Relaxed surfaces of Sc3Co7B2 (P63/mmc)

Miller indices refer to the conventional cell with roughly a = 4.9 Å, c = 13.8 Å. A slab's termination, or an adsorbate's site, needn't be the most stable one. Unless it was free, the lattice is the bulk crystal's, which may come from another functional.

A (10-10) slab (12 B, 42 Co and 18 Sc atoms), relaxed in r2SCAN:
72
Lattice="4.9103 0 0 0 13.7353 0 0 0 26.2522" pbc="T T F"
Sc 0 7.155 7.336
Sc 0 13.447 7.336
Co 2.455 8.809 7.442
Co 2.455 11.792 7.442
B 0 3.434 7.668
Sc 0 10.301 7.681
Co 1.242 2.015 8.161
Co 3.668 2.015 8.161
Co 1.242 4.852 8.161
Co 3.668 4.852 8.161
Co 2.455 0.001 8.714
Co 2.455 6.867 8.714
B 2.455 10.301 8.794
B 2.455 3.434 8.961
Co 1.217 8.805 9.533
Co 3.693 8.805 9.533
Co 1.217 11.798 9.533
Co 3.693 11.798 9.533
Sc 0 0.489 10.222
Sc 0 6.379 10.222
Co 2.455 1.992 10.336
Co 2.455 4.875 10.336
B 0 10.302 10.256
Sc 0 3.434 10.445
Sc 2.455 10.301 11.609
B 2.455 3.434 11.746
Sc 2.455 7.342 11.683
Co 0 8.817 11.653
Co 0 11.786 11.653
Sc 2.455 13.261 11.683
Co 1.239 1.958 12.476
Co 3.671 1.958 12.476
Co 1.239 4.91 12.476
Co 3.671 4.91 12.476
Co 0 0 13.126
Co 0 6.868 13.126
B 0 10.302 13.059
B 0 3.434 13.193
Co 1.239 8.826 13.776
Co 3.671 8.826 13.776
Co 1.239 11.777 13.776
Co 3.671 11.777 13.776
B 2.455 10.302 14.506
Sc 2.455 0.474 14.569
Co 0 1.949 14.599
Sc 2.455 3.434 14.643
Co 0 4.918 14.599
Sc 2.455 6.394 14.569
Sc 0 10.302 15.807
Co 2.455 8.86 15.916
Co 2.455 11.743 15.916
B 0 3.434 15.996
Sc 0 7.357 16.03
Sc 0 13.246 16.03
Co 1.217 1.937 16.719
Co 3.693 1.937 16.719
Co 1.217 4.93 16.719
Co 3.693 4.93 16.719
B 2.455 10.302 17.292
Co 2.455 -0.001 17.538
B 2.455 3.434 17.458
Co 2.455 6.868 17.538
Co 1.242 8.883 18.091
Co 3.668 8.883 18.091
Co 1.242 11.72 18.091
Co 3.668 11.72 18.091
Sc 0 3.434 18.571
B 0 10.301 18.584
Co 2.455 1.943 18.81
Co 2.455 4.926 18.81
Sc 0 0.288 18.916
Sc 0 6.58 18.916

A (0001) slab (8 B, 28 Co and 12 Sc atoms, net moment 2.3 μB), relaxed in r2SCAN:
48
Lattice="4.9103 0 0 0 8.5049 0 0 0 28.6353" pbc="T T F"
Co 0 8.494 7.574
Sc 2.455 1.426 7.932
Sc 0 5.659 8.012
Co 0 1.463 9.345
Co 1.229 3.546 9.423
Co 3.681 3.546 9.423
Co 1.254 7.777 9.383
Co 3.657 7.777 9.383
Co 2.455 5.65 9.452
B 0 0.011 10.818
Sc 2.455 1.425 10.863
B 0 2.842 10.863
B 2.455 4.24 10.872
Sc 0 5.664 10.9
B 2.455 7.082 10.872
Co 0 1.416 12.342
Co 1.226 7.803 12.337
Co 3.684 7.803 12.337
Co 1.22 3.535 12.358
Co 3.69 3.535 12.358
Co 2.455 5.678 12.352
Sc 2.455 1.419 13.835
Sc 0 5.668 13.856
Co 0 0.004 14.318
Co 2.455 4.249 14.317
Sc 0 2.834 14.8
Sc 2.455 7.089 14.779
Co 1.235 0.718 16.277
Co 3.676 0.718 16.277
Co 2.455 2.837 16.293
Co 1.229 4.955 16.298
Co 3.681 4.955 16.298
Co 0 7.079 16.283
Sc 2.455 7.094 17.735
B 0 0.012 17.763
B 2.455 1.41 17.772
Sc 0 2.828 17.773
B 2.455 4.241 17.817
B 0 5.676 17.763
Co 1.226 0.707 19.212
Co 3.685 0.707 19.212
Co 0 7.107 19.183
Co 2.455 2.79 19.29
Co 1.201 4.981 19.252
Co 3.709 4.981 19.252
Sc 2.455 7.099 20.623
Sc 0 2.827 20.703
Co 2.455 4.263 21.061

A (10-15) slab (20 B, 70 Co and 30 Sc atoms, net moment 3.3 μB), relaxed in r2SCAN with the first 42 atoms held:
120
Lattice="4.9103 0 0 2.4551 25.3128 0 0 0 26.3225" pbc="T T F"
Co 3.677 23.405 11.021
Co 6.143 23.405 11.021
Sc 2.455 0.673 11.103
Co 1.233 3.259 11.183
Co 3.677 3.259 11.183
Sc 4.91 5.848 11.277
B 4.91 12.734 11.488
Co 2.455 9.56 11.788
B 2.455 24.795 11.873
Co 4.91 14.727 11.95
Co 2.455 18.169 12.065
Co 4.91 21.611 12.18
Co 4.91 1.465 12.341
B 2.455 11.543 12.257
B 4.91 23.604 12.642
Sc 2.455 5.177 12.852
Co 1.222 7.766 12.947
Co 3.688 7.766 12.947
Sc 4.91 10.352 13.026
Co 3.677 12.933 13.109
Co 6.143 12.933 13.109
Co 4.91 3.727 13.219
Sc 2.455 15.527 13.2
Sc 4.91 17.239 13.237
Co 3.688 19.833 13.328
Co 6.132 19.833 13.328
Sc 2.455 22.413 13.411
Co 3.677 25 13.49
Co 6.143 25 13.49
Sc 2.455 2.276 13.585
B 2.455 9.162 13.796
Co 4.91 5.988 14.096
B 4.91 21.223 14.18
Co 2.455 11.155 14.258
Co 4.91 14.597 14.372
Co 2.455 18.039 14.487
B 4.91 7.971 14.565
Co 4.91 23.206 14.649
B 2.455 20.032 14.949
Sc 4.91 1.606 15.16
Co 1.233 4.194 15.255
Co 3.677 4.194 15.255
Co 4.91 0.11 7.566
Co 2.455 3.536 7.715
Co 4.91 8.568 7.895
B 2.455 18.92 7.927
B 2.455 5.429 8.123
Sc 2.455 12.351 8.177
Sc 4.91 17.296 8.402
Co 3.674 14.855 8.468
Co 6.146 14.855 8.468
Sc 2.455 22.549 8.506
Sc 4.91 24.538 8.528
Co 3.741 20.144 8.626
Co 6.079 20.144 8.626
Sc 4.91 4.134 8.72
Co 4.91 10.765 8.682
Co 1.252 1.675 8.764
Co 3.658 1.675 8.764
Co 1.213 6.816 8.859
Co 3.698 6.816 8.859
Sc 2.455 9.313 8.921
B 2.455 16.295 9.115
Co 4.91 13.065 9.419
B 2.455 3.08 9.597
Co 2.455 18.233 9.646
Co 4.91 21.848 9.73
Co 2.455 25.129 9.834
B 4.91 15.083 9.988
Co 2.455 5.079 10.09
B 4.91 1.836 10.36
Sc 4.91 8.736 10.552
Co 1.242 11.332 10.63
Co 3.668 11.332 10.63
Sc 2.455 13.895 10.719
Co 3.68 16.498 10.795
Co 6.14 16.498 10.795
Sc 4.91 19.054 10.878
Sc 2.455 20.809 10.92
Co 2.455 7.307 10.951
Sc 2.455 6.8 15.304
Co 2.455 0.157 15.487
Co 1.222 9.332 15.462
Co 3.688 9.332 15.462
Sc 4.91 11.967 15.495
Sc 2.455 13.715 15.559
Co 3.685 16.27 15.643
Co 6.135 16.27 15.643
Sc 4.91 18.872 15.718
Co 3.697 21.437 15.808
Co 6.124 21.437 15.808
Sc 2.455 24.034 15.889
B 4.91 5.613 16.063
Co 2.455 2.383 16.342
B 2.455 17.684 16.45
Co 4.91 7.651 16.699
Co 2.455 10.914 16.722
B 2.455 4.392 16.841
Co 4.91 14.536 16.787
Co 2.455 19.702 17.017
B 4.91 16.474 17.324
Sc 4.91 23.456 17.519
Co 1.22 0.645 17.581
Co 3.691 0.645 17.581
Co 1.2 5.743 17.622
Co 3.71 5.743 17.622
Sc 4.91 3.274 17.735
Co 1.285 12.633 17.806
Co 3.625 12.633 17.806
Co 2.455 22.006 17.754
Sc 2.455 8.126 17.884
Sc 4.91 10.258 17.869
Sc 2.455 15.472 18.037
Co 3.692 17.913 17.969
Co 6.129 17.913 17.969
B 2.455 2.055 18.317
Sc 4.91 20.418 18.258
B 4.91 13.853 18.512
Co 2.455 24.212 18.539
Co 2.455 3.936 18.73

A (10-13) slab (16 B, 56 Co and 24 Sc atoms, net moment 0.3 μB), relaxed in r2SCAN with the first 36 atoms held:
96
Lattice="4.9103 0 0 2.4551 18.7458 0 0 0 27.1036" pbc="T T F"
B 2.455 10.442 11.345
Co 2.455 12.488 11.302
Sc 2.455 6.348 11.412
Co 3.677 17.775 11.381
Co 6.143 17.775 11.381
Co 4.91 2.624 11.83
B 4.91 0.587 11.864
Sc 2.455 15.239 11.931
Co 4.91 5.032 12.124
Sc 4.91 13.571 12.317
Co 4.91 7.44 12.417
B 4.91 9.477 12.383
Sc 2.455 3.716 12.836
Co 3.688 11.034 12.867
Co 6.132 11.034 12.867
Co 4.91 16.322 12.946
B 4.91 18.368 12.903
Co 1.222 1.183 13.381
Co 3.688 1.183 13.381
Sc 2.455 8.513 13.422
Co 2.455 12.958 13.682
Sc 2.455 17.403 13.941
Co 1.233 5.987 13.982
Co 3.677 5.987 13.982
Co 4.91 9.594 14.418
Sc 4.91 3.454 14.527
B 4.91 7.548 14.461
Co 3.688 14.881 14.497
Co 6.132 14.881 14.497
Co 4.91 18.476 14.946
Sc 4.91 12.345 15.047
B 4.91 16.439 14.98
Co 2.455 2.138 15.24
Sc 2.455 10.677 15.432
Co 2.455 4.546 15.533
B 2.455 6.583 15.499
Co 4.91 0.147 7.598
Sc 4.91 4.052 7.864
Co 3.712 11.85 7.928
Co 6.108 11.85 7.928
Sc 4.91 9.24 8.211
B 4.91 13.365 8.245
Co 4.91 15.388 8.285
Co 1.285 1.935 8.423
Co 3.625 1.935 8.423
B 2.455 3.557 8.631
Co 2.455 5.594 8.738
Sc 4.91 18.184 8.695
Co 2.455 7.915 9.06
Sc 2.455 16.331 9.088
Co 2.455 10.265 9.226
B 2.455 12.354 9.351
Sc 4.91 6.558 9.741
Co 3.682 13.928 9.728
Co 6.139 13.928 9.728
Co 4.91 0.375 9.804
B 4.91 2.467 9.856
Co 1.246 4.079 10.244
Co 3.665 4.079 10.244
Sc 4.91 11.373 10.287
Co 4.91 15.893 10.552
Co 1.215 8.884 10.849
Co 3.695 8.884 10.849
Sc 2.455 1.515 10.864
Sc 4.91 0.821 15.917
Co 1.238 8.153 16.019
Co 3.672 8.153 16.019
Co 2.455 13.406 16
B 2.455 15.465 16.058
Sc 4.91 5.659 16.515
Co 3.694 17.031 16.516
Co 6.126 17.031 16.516
Co 4.91 10.035 16.838
Co 1.207 3.084 17.108
Co 3.703 3.084 17.108
Sc 4.91 14.537 17.072
B 2.455 4.697 17.497
Sc 2.455 0.617 17.61
Co 2.455 6.806 17.62
Co 3.671 11.997 17.619
Co 6.15 11.997 17.619
B 2.455 13.586 17.965
Sc 2.455 9.605 18.222
Co 2.455 15.671 18.156
Co 2.455 18.015 18.301
Co 4.91 1.583 18.623
B 4.91 3.617 18.725
Sc 4.91 7.714 18.654
Co 1.18 5.243 18.891
Co 3.73 5.243 18.891
Co 4.91 10.549 19.122
B 4.91 12.565 19.072
Sc 4.91 16.683 19.145
Co 3.708 14.066 19.408
Co 6.112 14.066 19.408
Sc 2.455 3.121 19.483

A (10-12) slab (12 B, 42 Co and 18 Sc atoms, net moment 1.1 μB), relaxed in r2SCAN with the first 31 atoms held:
72
Lattice="4.9103 0 0 0 16.1552 0 0 0 27.3882" pbc="T T F"
Sc 2.455 0.207 11.415
Co 0 6.28 11.834
Sc 0 9.101 11.921
Co 1.233 2.657 12.102
Co 3.677 2.657 12.102
B 0 4.281 12.271
B 2.455 12.359 12.271
Co 1.222 13.983 12.439
Co 3.688 13.983 12.439
Sc 2.455 7.539 12.621
Co 2.455 10.36 12.707
Sc 0 0.277 13.126
B 2.455 3.535 13.476
Sc 0 11.612 13.476
Co 1.233 5.156 13.65
Co 3.677 5.156 13.65
Co 2.455 1.542 13.902
Co 0 7.201 14.078
Co 2.455 15.278 14.078
Co 2.455 12.859 14.255
Co 1.233 9.245 14.507
Co 3.677 9.245 14.507
Sc 0 2.789 14.681
B 2.455 10.866 14.681
Sc 0 14.124 15.031
Co 2.455 4.041 15.449
Sc 2.455 6.862 15.536
Co 1.222 0.418 15.718
Co 3.688 0.418 15.718
B 2.455 2.042 15.886
B 0 10.12 15.886
Sc 0 6.987 7.686
Co 2.455 8.596 8.307
B 2.455 6.599 8.519
Co 1.273 4.976 8.664
Co 3.638 4.976 8.664
Sc 0 9.912 9.007
Sc 2.455 2.559 9.401
B 0 5.807 9.936
Co 1.218 7.453 10.03
Co 3.692 7.453 10.03
Sc 2.455 13.533 10.064
Co 0 3.74 10.241
Co 2.455 9.553 10.399
Co 0 1.373 10.514
Co 0 15.179 10.69
Co 1.168 11.512 10.938
Co 3.742 11.512 10.938
B 0 13.159 10.976
Sc 2.455 5.018 11.078
Co 1.247 11.738 16.071
Co 3.664 11.738 16.071
Sc 0 5.268 16.252
Co 0 8.077 16.275
Sc 2.455 14.335 16.767
B 0 1.271 17.024
Sc 2.455 9.382 17.102
Co 1.235 2.809 17.287
Co 3.675 2.809 17.287
Co 0 15.364 17.433
Co 0 13.052 17.608
Co 2.455 4.846 17.772
Co 0 10.708 17.929
Co 1.21 6.958 18.134
Co 3.7 6.958 18.134
B 0 8.603 18.165
Sc 2.455 11.892 18.697
Sc 0 4.562 19.128
B 2.455 7.827 19.455
Co 1.253 9.368 19.473
Co 3.657 9.368 19.473
Co 2.455 5.852 19.818

A (20-21) slab (20 B, 70 Co and 30 Sc atoms), relaxed in r2SCAN with the first 50 atoms held:
120
Lattice="4.9103 0 0 2.4551 27.7978 0 0 0 27.1692" pbc="T T F"
Sc 2.455 6.177 11.431
Sc 4.91 16.1 11.533
Co 4.91 7.645 11.652
Co 3.688 21.542 11.662
Co 6.132 21.542 11.662
Co 2.455 26.497 11.708
Co 1.233 3.654 11.755
Co 3.677 3.654 11.755
Co 2.455 17.551 11.764
Sc 2.455 9.096 11.883
Sc 4.91 19.019 11.985
Co 4.91 10.549 12.102
Co 3.688 24.447 12.111
Co 6.132 24.447 12.111
B 4.91 2.092 12.234
Sc 2.455 12.015 12.335
B 4.91 22.886 12.584
Co 4.91 5.486 12.759
B 2.455 15.883 12.934
Sc 4.91 26.754 13.182
B 4.91 8.879 13.284
Co 4.91 0.422 13.416
Co 3.677 14.322 13.406
Co 6.143 14.322 13.406
Sc 2.455 19.75 13.533
Sc 2.455 1.876 13.634
Co 1.233 7.318 13.763
Co 3.677 7.318 13.763
Co 4.91 12.273 13.809
Co 4.91 21.218 13.754
Co 4.91 3.327 13.865
Co 3.677 17.227 13.856
Co 6.143 17.227 13.856
Sc 2.455 22.67 13.985
Sc 2.455 4.795 14.086
Co 1.233 10.223 14.212
Co 3.677 10.223 14.212
Co 4.91 24.123 14.203
B 4.91 15.666 14.335
Sc 2.455 25.589 14.436
B 2.455 8.662 14.685
Co 4.91 19.059 14.86
B 4.91 1.659 15.035
Sc 2.455 12.53 15.284
B 4.91 22.453 15.385
Co 1.222 0.098 15.508
Co 3.688 0.098 15.508
Co 4.91 13.996 15.517
Sc 4.91 5.526 15.634
Sc 2.455 15.449 15.735
Co 2.455 8.475 7.485
Co 2.455 11.129 7.907
Sc 4.91 9.506 7.983
Sc 4.91 12.778 8.062
Co 2.455 6.244 8.71
B 4.91 16.502 8.896
B 2.455 9.527 9.135
Co 3.67 15.01 9.157
Co 6.151 15.01 9.157
Sc 4.91 20.237 9.235
Co 2.455 12.931 9.449
Co 1.249 7.95 9.64
Co 3.661 7.95 9.64
Co 3.67 17.834 9.617
Co 6.151 17.834 9.617
Co 2.455 21.853 9.584
Co 2.455 4.084 9.718
Sc 4.91 2.291 9.765
Sc 4.91 5.48 9.771
Co 1.216 10.91 9.999
Co 3.694 10.91 9.999
Sc 4.91 23.317 10.013
Co 2.455 24.778 10.013
B 2.455 16.302 10.166
Sc 4.91 26.392 10.2
B 4.91 9.337 10.502
Co 2.455 19.736 10.539
B 2.455 2.297 10.779
Sc 4.91 13.192 11.014
B 2.455 23.125 11.139
Co 1.281 0.76 11.343
Co 3.63 0.76 11.343
Co 2.455 14.67 11.311
Co 2.455 7.012 15.846
Co 3.667 20.938 15.943
Co 6.154 20.938 15.943
Co 1.217 3.041 15.967
Co 3.693 3.041 15.967
Sc 4.91 8.464 15.992
Co 4.91 16.981 15.988
Co 4.91 25.837 16.048
Sc 2.455 18.372 16.084
Co 2.455 9.9 16.292
Co 3.696 23.749 16.347
Co 6.124 23.749 16.347
B 2.455 1.455 16.472
Sc 4.91 11.36 16.576
B 2.455 22.267 16.667
Co 2.455 4.829 17.094
B 4.91 15.248 17.062
B 2.455 8.271 17.431
Sc 2.455 25.947 17.425
Sc 4.91 1.291 17.584
Sc 4.91 19.298 17.587
Co 4.91 27.582 17.585
Co 3.709 13.719 17.665
Co 6.111 13.719 17.665
Co 2.455 2.713 18.039
Co 1.242 6.745 17.987
Co 3.668 6.745 17.987
Co 3.664 16.535 17.968
Co 6.157 16.535 17.968
Co 2.455 11.635 18.127
Sc 4.91 4.346 18.403
Co 1.237 9.568 18.432
Co 3.673 9.568 18.432
B 2.455 15.066 18.492
B 4.91 8.077 18.697
Sc 4.91 11.876 19.483
Co 2.455 13.375 19.62

A (10-11) slab (12 B, 42 Co and 18 Sc atoms, net moment 0.2 μB), relaxed in r2SCAN with the first 26 atoms held:
72
Lattice="4.9103 0 0 2.4551 14.3785 0 0 0 26.8899" pbc="T T F"
Sc 4.91 11.902 11.316
Sc 2.455 7.745 11.512
Co 2.455 13.318 11.76
Co 4.91 4.045 11.851
Co 4.91 9.15 11.941
Sc 2.455 0.346 12.189
Sc 2.455 10.567 12.386
Co 4.91 1.748 12.63
B 4.91 7.325 12.866
Sc 2.455 3.168 13.063
Co 1.233 5.711 13.112
Co 3.677 5.711 13.112
B 2.455 14.305 13.543
Co 3.677 12.692 13.783
Co 6.143 12.692 13.783
Co 4.91 10.606 13.882
Co 3.677 8.519 13.981
Co 6.143 8.519 13.981
B 2.455 6.906 14.22
Co 1.222 1.122 14.652
Co 3.688 1.122 14.652
Sc 4.91 3.665 14.701
B 4.91 13.886 14.897
Co 2.455 5.085 15.134
Sc 2.455 10.645 15.378
Sc 4.91 6.487 15.574
Sc 4.91 8.631 7.701
Co 2.455 0.29 7.835
Co 2.455 10.417 7.94
Co 2.455 5.288 8.033
Sc 4.91 11.81 8.26
Sc 4.91 1.451 8.365
Co 2.455 3.048 8.586
B 2.455 8.574 8.713
Sc 4.91 4.544 8.893
Co 1.275 7.015 9.11
Co 3.635 7.015 9.11
B 2.455 1.201 9.563
Co 2.455 11.85 9.74
Co 3.694 13.89 9.697
Co 6.127 13.89 9.697
Co 3.698 9.758 9.88
Co 6.123 9.758 9.88
B 4.91 8.161 10.198
Co 1.228 2.421 10.596
Co 3.683 2.421 10.596
Sc 2.455 4.937 10.627
B 4.91 0.752 10.86
Co 4.91 6.332 11.083
Co 4.91 12.036 15.808
Co 2.455 2.783 15.956
Co 2.455 7.851 16.002
Sc 2.455 13.48 16.211
Sc 4.91 9.273 16.436
Co 2.455 0.523 16.739
B 2.455 6.074 16.894
Sc 4.91 1.95 17.15
Co 1.252 4.485 17.241
Co 3.659 4.485 17.241
B 4.91 12.982 17.545
Co 3.678 11.381 17.912
Co 6.143 11.381 17.912
Co 2.455 9.336 17.951
Co 1.24 7.24 18.09
Co 3.67 7.24 18.09
B 4.91 5.708 18.236
Co 3.678 14.11 18.62
Co 6.142 14.11 18.62
Sc 2.455 2.444 18.847
B 2.455 12.596 18.78
Co 4.91 3.821 19.074
Sc 4.91 9.497 19.32

A (11-23) slab (20 B, 70 Co and 30 Sc atoms, net moment 0.7 μB), relaxed in r2SCAN with the first 47 atoms held:
120
Lattice="8.5049 0 0 4.2524 15.5855 0 0 0 26.0988" pbc="T T F"
Co 7.081 2.001 11.076
Co 3.541 9.796 11.071
Co 7.793 9.791 11.081
Sc 11.34 12.527 11.149
B 4.252 7.918 11.463
B 7.087 7.918 11.463
Sc 9.922 7.918 11.463
Sc 2.835 3.309 11.777
Co 7.793 6.045 11.846
Co 3.541 6.04 11.855
Co 7.081 13.836 11.85
Co 8.505 3.732 12.004
Co 0.712 1.418 12.162
Co 4.964 1.423 12.153
Sc 5.67 4.155 12.231
Co 5.676 9.214 12.158
B 5.67 15.131 12.545
B 8.505 15.131 12.545
Sc 11.34 15.131 12.545
Co 9.929 5.463 12.932
Sc 9.922 10.522 12.859
Co 4.964 13.258 12.928
Co 9.217 13.253 12.937
Co 4.252 10.944 13.086
Co 2.829 0.841 13.24
Co 3.541 8.631 13.244
Co 7.793 8.636 13.235
Sc 7.087 11.367 13.313
B 2.835 6.758 13.627
Sc 5.67 6.758 13.627
B 8.505 6.758 13.627
Sc 7.087 2.149 13.941
Co 3.541 4.885 14.009
Co 7.793 4.88 14.019
Co 11.334 12.675 14.014
Co 4.252 2.572 14.168
Co 0.712 0.263 14.317
Co 4.964 0.258 14.326
Co 9.929 8.053 14.321
Sc 1.417 2.994 14.394
B 4.252 13.971 14.709
Sc 7.087 13.971 14.709
B 9.922 13.971 14.709
Sc 5.67 9.361 15.023
Co 5.676 4.303 15.096
Co 4.964 12.093 15.101
Co 9.217 12.098 15.091
Sc 2.789 5.591 7.434
Co 2.829 0.761 7.616
Co 3.761 8.33 7.647
Co 7.889 8.356 7.597
Co 5.04 3.75 7.942
Co 9.113 3.842 7.947
Co 8.605 6.068 7.852
Sc 5.833 6.399 7.889
B 1.337 1.9 8.213
B 4.341 1.856 8.208
Sc 7.086 1.489 8.307
Sc 10.009 12.927 8.438
Co 9.991 7.876 8.604
Co 0.775 0.038 8.671
Co 9.051 15.569 8.727
Co 2.835 3.143 8.755
Sc 6.99 13.715 8.811
Co 3.639 11.043 8.936
Co 7.834 10.965 8.933
Co 4.21 13.324 8.905
B 2.937 9.125 9.29
B 8.518 9.091 9.333
Sc 5.672 8.971 9.474
Co 3.573 7.17 9.622
Sc 7.105 4.364 9.654
Co 7.804 7.229 9.707
Co 4.256 4.899 9.786
Co 11.321 14.947 9.758
Co 9.98 10.385 9.876
Co 4.978 2.562 9.989
Co 9.186 2.591 9.962
Sc 9.921 5.308 10.07
Sc 2.783 0.722 10.342
B 5.676 0.688 10.403
B 8.496 0.694 10.398
Sc 5.689 11.69 10.736
Co 9.188 14.372 10.739
Co 5.678 6.607 10.791
Co 8.501 12.128 10.833
Co 4.973 14.398 10.799
Co 8.497 9.746 15.315
Co 11.331 15.309 15.346
Co 3.52 7.492 15.369
Co 7.811 7.499 15.419
Sc 2.805 10.273 15.474
B 4.22 5.587 15.771
B 7.095 5.585 15.77
Sc 9.959 5.599 15.764
Co 8.499 1.4 16.225
Sc 2.732 0.977 16.314
Co 3.629 3.641 16.275
Co 7.716 3.643 16.257
Co 7.082 11.522 16.313
Co 5.674 6.926 16.378
Co 5.029 14.632 16.437
Co 9.04 14.666 16.371
Sc 5.734 1.695 16.611
Sc 11.333 13.173 16.783
B 5.562 12.754 16.886
B 8.604 12.808 16.894
Co 4.825 10.82 17.129
Co 1.383 3.275 17.199
Co 4.292 8.572 17.246
Co 9.209 10.892 17.175
Co 7.953 6.336 17.435
Sc 10.033 8.16 17.361
Co 3.466 6.265 17.497
Co 7.065 13.886 17.48
Sc 6.994 8.912 17.712
Sc 5.668 4.863 17.776
B 2.853 4.422 17.861
B 8.46 4.481 17.852
Co 9.921 5.545 18.552

A (11-23) slab (20 B, 70 Co and 30 Sc atoms), relaxed in r2SCAN with the first 48 atoms held:
120
Lattice="8.5049 0 0 4.2524 15.5855 0 0 0 25.4042" pbc="T T F"
Sc 2.835 0.989 10.696
Co 3.541 3.72 10.773
Co 7.793 3.725 10.764
Co 7.081 11.515 10.769
Co 8.505 1.411 10.922
Sc 5.67 1.834 11.149
Co 5.676 6.893 11.076
Co 4.964 14.683 11.081
Co 9.217 14.688 11.071
B 5.67 12.81 11.463
B 8.505 12.81 11.463
Sc 11.34 12.81 11.463
Sc 9.922 8.201 11.777
Co 4.964 10.938 11.846
Co 1.424 3.142 11.85
Co 9.217 10.932 11.855
Co 4.252 8.624 12.004
Co 3.541 6.31 12.162
Co 7.793 6.315 12.153
Sc 7.087 9.047 12.231
Co 7.081 14.106 12.158
B 2.835 4.438 12.545
Sc 5.67 4.438 12.545
B 8.505 4.438 12.545
Co 3.541 2.565 12.928
Co 7.793 2.56 12.937
Co 2.829 10.355 12.932
Sc 11.34 15.414 12.859
Co 4.252 0.251 13.086
Co 9.929 5.733 13.24
Co 4.964 13.528 13.235
Co 9.217 13.523 13.244
Sc 1.417 0.674 13.313
B 4.252 11.65 13.627
Sc 7.087 11.65 13.627
B 9.922 11.65 13.627
Sc 5.67 7.041 13.941
Co 5.676 1.982 14.014
Co 4.964 9.772 14.019
Co 9.217 9.777 14.009
Co 8.505 7.464 14.168
Co 3.541 5.155 14.317
Co 7.793 5.15 14.326
Co 11.334 12.945 14.321
Sc 2.835 7.886 14.394
Sc 1.417 3.277 14.709
B 4.252 3.277 14.709
B 7.087 3.277 14.709
Sc 9.99 10.564 7.443
Co 9.941 5.673 7.617
Co 4.912 13.326 7.576
Co 8.93 13.369 7.674
Co 4.176 11 7.847
Co 7.746 8.664 7.938
Sc 6.937 11.314 7.884
Co 2.841 0.632 7.971
Co 3.646 8.761 7.959
B 2.926 6.81 8.213
B 8.427 6.762 8.213
Sc 5.672 6.4 8.298
Sc 6.999 2.186 8.428
Co 3.486 4.927 8.647
Co 11.3 12.815 8.594
Co 7.939 4.891 8.724
Co 4.241 2.595 8.835
Sc 1.494 3.038 8.81
Co 9.933 8.057 8.756
Co 0.757 0.34 8.929
Co 4.901 0.354 8.924
B 9.85 14.045 9.303
B 4.279 14.051 9.305
Sc 7.038 13.878 9.462
Sc 5.663 9.264 9.648
Co 9.197 12.106 9.611
Co 5.683 4.233 9.708
Co 4.94 12.14 9.706
Co 8.513 9.819 9.78
Co 11.318 15.305 9.879
Co 3.577 7.494 9.964
Co 7.781 7.464 9.986
Sc 2.849 10.21 10.071
Sc 9.982 5.624 10.331
B 4.268 5.589 10.383
B 7.059 5.594 10.395
Sc 7.091 14.269 15.017
Co 3.565 1.372 15.132
Co 7.781 1.4 15.122
Co 7.081 9.136 15.095
Co 5.67 4.604 15.334
Co 4.256 14.617 15.329
Co 9.178 12.381 15.364
Co 4.935 12.338 15.472
Sc 9.966 15.14 15.494
Sc 11.254 10.56 15.562
B 8.511 10.487 15.748
B 5.636 10.42 15.834
Co 5.049 8.508 16.192
Co 1.419 0.83 16.325
Co 4.253 6.292 16.267
Co 9.186 8.549 16.282
Co 3.475 3.961 16.448
Co 7.976 3.961 16.37
Sc 10.046 5.914 16.35
Co 7.027 11.773 16.445
Sc 6.989 6.505 16.621
Sc 5.676 2.489 16.79
B 2.934 2.074 16.885
B 8.399 2.101 16.919
Co 3.67 0.128 17.14
Co 7.791 0.176 17.191
Co 8.428 13.455 17.247
Co 3.044 8.476 17.259
Co 4.539 10.972 17.449
Sc 11.192 12.951 17.374
Co 1.435 3.202 17.475
Co 9.29 11.141 17.469
Sc 7.172 9.632 17.721
Sc 5.71 13.814 17.671
B 9.912 9.384 17.883
B 11.196 10.453 18.003
